Relaxed structures from a DFT study of these cases:
- rutile TiO2 with 1 P for Ti and 1 N for O in 8 formula units; lowest arrangement found, stress-free
- anatase TiO2 with 1 P for Ti and 1 N for O in 8 formula units; lowest arrangement found, stress-free
- α-PbO2-type TiO2 with 1 P for Ti and 1 N for O in 8 formula units; lowest arrangement found, stress-free

They can include metastable forms, forms that only their symmetry keeps from distorting, and reference structures, such as a clean host or a free molecule. Many lattices were held, and may come from another functional. Learned potentials proposed many of the starting structures, and made any amorphous part.

A crystal, started in the rutile structure (1 N, 15 O, 1 P and 7 Ti atoms), loosely relaxed in PBEsol with the lattice free:
24
Lattice="4.5886 4.656 -0.1358 4.6067 -4.674 0.019 -4.5224 0.1087 -5.8123" pbc="T T T"
O 1.476 1.501 -5.901
N 3.311 -1.18 -5.829
Ti -0.062 0.106 -5.848
O -1.295 -1.387 -5.721
Ti -4.435 0.108 -5.703
O 1.708 -2.953 -5.406
P 2.333 -1.718 -4.655
Ti 2.436 2.304 -4.491
O 1.09 -0.806 -4.393
O 3.803 0.975 -4.374
O 1.019 3.824 -4.422
O -0.734 0.802 -4.327
O 3.079 -1.622 -3.26
O 1.478 1.485 -2.979
Ti 4.738 -0.054 -2.934
O 3.314 3.27 -2.892
Ti 0.081 0.188 -2.829
O 5.912 1.29 -2.716
Ti 2.429 2.413 -1.566
Ti 2.265 -2.343 -1.464
O 5.419 -1.053 -1.486
O 3.602 0.789 -1.489
O 3.875 -3.633 -1.376
O 1.067 -0.814 -1.378

A crystal, started in the rutile structure (1 N, 15 O, 1 P and 7 Ti atoms), loosely relaxed in PBEsol with the lattice free:
24
Lattice="4.5551 4.6426 0.1615 4.6106 -4.6983 -0.0392 -4.6616 -0.1018 -5.9357" pbc="T T T"
O 1.3 1.236 -5.796
N 2.982 -1.8 -5.562
O -0.922 0.549 -4.482
O 0.927 -1.041 -4.357
O 3.647 0.752 -4.355
O 0.858 3.633 -4.316
P 2.197 -1.919 -4.159
Ti 2.277 2.102 -4.176
O 1.585 -3.168 -3.351
O 3.122 -1.414 -2.977
Ti -0.184 -0.049 -2.968
Ti 4.742 -0.001 -3.021
O 1.268 1.264 -2.92
O 3.117 3.05 -2.864
O 3.535 -3.975 -1.533
O 0.775 -1.146 -1.49
O 5.532 -0.931 -1.505
O 3.749 0.876 -1.479
Ti 2.313 -2.43 -1.343
Ti 2.204 2.247 -1.195
O 1.179 1.205 -0.245
O 3.237 -1.529 -0.095
Ti 4.537 0.015 -0.073
Ti 4.526 4.402 0.091

A crystal, started in the rutile structure (1 N, 15 O, 1 P and 7 Ti atoms), relaxed in PBEsol with the lattice free:
24
Lattice="4.5699 4.6493 0.1249 4.6158 -4.6952 -0.0232 -4.6584 -0.0727 -5.8949" pbc="T T T"
O -3.301 1.208 -5.804
Ti 4.207 -0.297 -5.7
O 1.26 1.415 -5.74
N 2.893 -1.688 -5.532
P 2.258 -2.949 -4.695
O -1.126 0.822 -4.412
Ti 2.091 2.362 -4.359
O 0.722 -0.774 -4.336
O 3.542 0.842 -4.327
O 0.751 3.712 -4.276
O 1.487 -3.058 -3.32
Ti 4.434 0.065 -2.858
O 3.091 3.211 -2.874
Ti 0.017 -0.041 -2.828
O 1.274 1.439 -2.771
O 3.258 -1.3 -2.652
Ti 2.344 -2.313 -1.51
O 3.53 -3.847 -1.429
O 0.737 -0.985 -1.422
O 5.549 -0.8 -1.42
O 3.743 1.037 -1.41
Ti 2.279 2.419 -1.44
O 3.177 -1.408 -0.013
Ti 4.682 -0.03 0.039

A crystal, started in the rutile structure (1 N, 15 O, 1 P and 7 Ti atoms), relaxed in r2SCAN+rVV10 with the lattice free:
24
Lattice="4.5604 4.6422 0.1277 4.6057 -4.6875 -0.0242 -4.6495 -0.075 -5.912" pbc="T T T"
O -3.292 1.205 -5.813
O 1.253 1.413 -5.757
Ti 4.197 -0.304 -5.711
N 2.884 -1.691 -5.544
P 2.252 -2.948 -4.71
O -1.132 0.82 -4.427
Ti 2.093 2.346 -4.367
O 0.718 -0.773 -4.347
O 3.533 0.844 -4.335
O 0.753 3.705 -4.286
O 1.485 -3.051 -3.343
Ti 4.431 0.063 -2.864
O 3.081 3.206 -2.874
Ti 0.011 -0.046 -2.837
O 1.265 1.436 -2.782
O 3.251 -1.297 -2.67
Ti 2.343 -2.3 -1.515
O 3.521 -3.841 -1.433
O 0.737 -0.985 -1.428
O 5.54 -0.797 -1.421
O 3.733 1.037 -1.416
Ti 2.269 2.408 -1.439
O 3.171 -1.404 -0.016
Ti 4.675 -0.028 0.046

A crystal, started in the rutile structure (1 N, 15 O, 1 P and 7 Ti atoms), relaxed in LDA with the lattice free:
24
Lattice="4.5203 4.5997 0.1176 4.5636 -4.6431 -0.0211 -4.604 -0.0676 -5.852" pbc="T T T"
O -3.271 1.205 -5.761
Ti 4.176 -0.272 -5.673
O 1.244 1.402 -5.703
N 2.869 -1.657 -5.488
P 2.228 -2.9 -4.65
O -1.11 0.817 -4.372
O 0.726 -0.778 -4.308
O 3.501 0.851 -4.299
Ti 2.084 2.327 -4.327
O 0.753 3.684 -4.246
O 1.459 -3.028 -3.282
O 3.066 3.181 -2.863
Ti 0.013 -0.037 -2.82
Ti 4.398 0.058 -2.846
O 1.261 1.427 -2.753
O 3.218 -1.289 -2.647
Ti 2.297 -2.284 -1.5
O 3.486 -3.804 -1.419
O 0.731 -0.977 -1.409
O 5.493 -0.791 -1.418
O 3.698 1.028 -1.396
Ti 2.267 2.392 -1.427
O 3.142 -1.386 -0.019
Ti 4.622 -0.036 0.034

A crystal, started in the columbite structure (1 N, 15 O, 1 P and 7 Ti atoms), relaxed in PBEsol with the lattice free:
24
Lattice="0.0444 0.0211 4.782 4.531 5.588 0.065 -4.5136 5.5736 -0.0173" pbc="T T T"
O -1.163 4.892 0.187
O -1.209 2.124 0.35
O 3.546 4.985 0.445
O -1.007 7.749 0.44
Ti -2.212 3.825 1.137
Ti 0.123 0.98 1.162
Ti 2.276 3.786 1.197
P 0.081 6.924 1.234
O 1.344 2.109 2.017
O -3.436 4.979 1.959
O 1.175 7.776 1.978
O 1.295 4.868 2.189
N -0.761 6.262 2.498
O -1.182 3.372 2.72
O -1.11 9 2.836
O 3.524 6.287 2.85
Ti 0.031 4.575 3.535
Ti -2.021 7.326 3.481
Ti 0.045 10.197 3.623
Ti 2.36 7.424 3.7
O -3.362 6.284 4.351
O 1.296 9.042 4.394
O 1.301 3.47 4.453
O 0.968 6.331 4.791

A crystal, started in the columbite structure (1 N, 15 O, 1 P and 7 Ti atoms), loosely relaxed in r2SCAN+rVV10 with the lattice free:
24
Lattice="0.0448 0.0205 4.783 4.5265 5.5946 0.0647 -4.5138 5.5839 -0.0186" pbc="T T T"
O -1.169 4.893 0.184
O -1.209 2.129 0.346
O 3.537 4.993 0.44
O -1.005 7.762 0.443
Ti -2.212 3.832 1.136
Ti 0.122 0.984 1.159
Ti 2.273 3.794 1.199
P 0.077 6.945 1.234
O 1.339 2.115 2.019
O -3.435 4.991 1.96
O 1.166 7.789 1.974
O 1.3 4.872 2.196
N -0.759 6.273 2.49
O -1.178 3.376 2.716
O 3.515 6.293 2.847
O -1.11 9.011 2.836
Ti 0.033 4.582 3.537
Ti -2.018 7.333 3.475
Ti 0.044 10.211 3.622
Ti 2.358 7.432 3.696
O -3.358 6.29 4.352
O 1.287 9.051 4.392
O 1.293 3.472 4.46
O 0.957 6.34 4.805

A crystal, started in the columbite structure (1 N, 15 O, 1 P and 7 Ti atoms), loosely relaxed in LDA with the lattice free:
24
Lattice="0.0387 0.0138 4.7461 4.4999 5.5058 0.0512 -4.4832 5.4921 -0.0203" pbc="T T T"
O -1.157 4.846 0.176
O -1.204 2.1 0.346
O 3.518 4.915 0.431
O -0.999 7.633 0.423
Ti -2.188 3.766 1.129
Ti 0.108 0.973 1.155
Ti 2.264 3.73 1.19
P 0.075 6.8 1.215
O -3.415 4.902 1.938
O 1.332 2.086 1.998
O 1.17 7.651 1.95
O 1.289 4.826 2.168
N -0.77 6.16 2.474
O -1.177 3.313 2.7
O 3.505 6.185 2.812
O -1.105 8.864 2.796
Ti 0.032 4.508 3.509
Ti -2.02 7.216 3.464
Ti 0.048 10.053 3.581
Ti 2.32 7.299 3.652
O -3.354 6.176 4.308
O 1.287 8.893 4.347
O 1.301 3.397 4.404
O 0.958 6.218 4.73
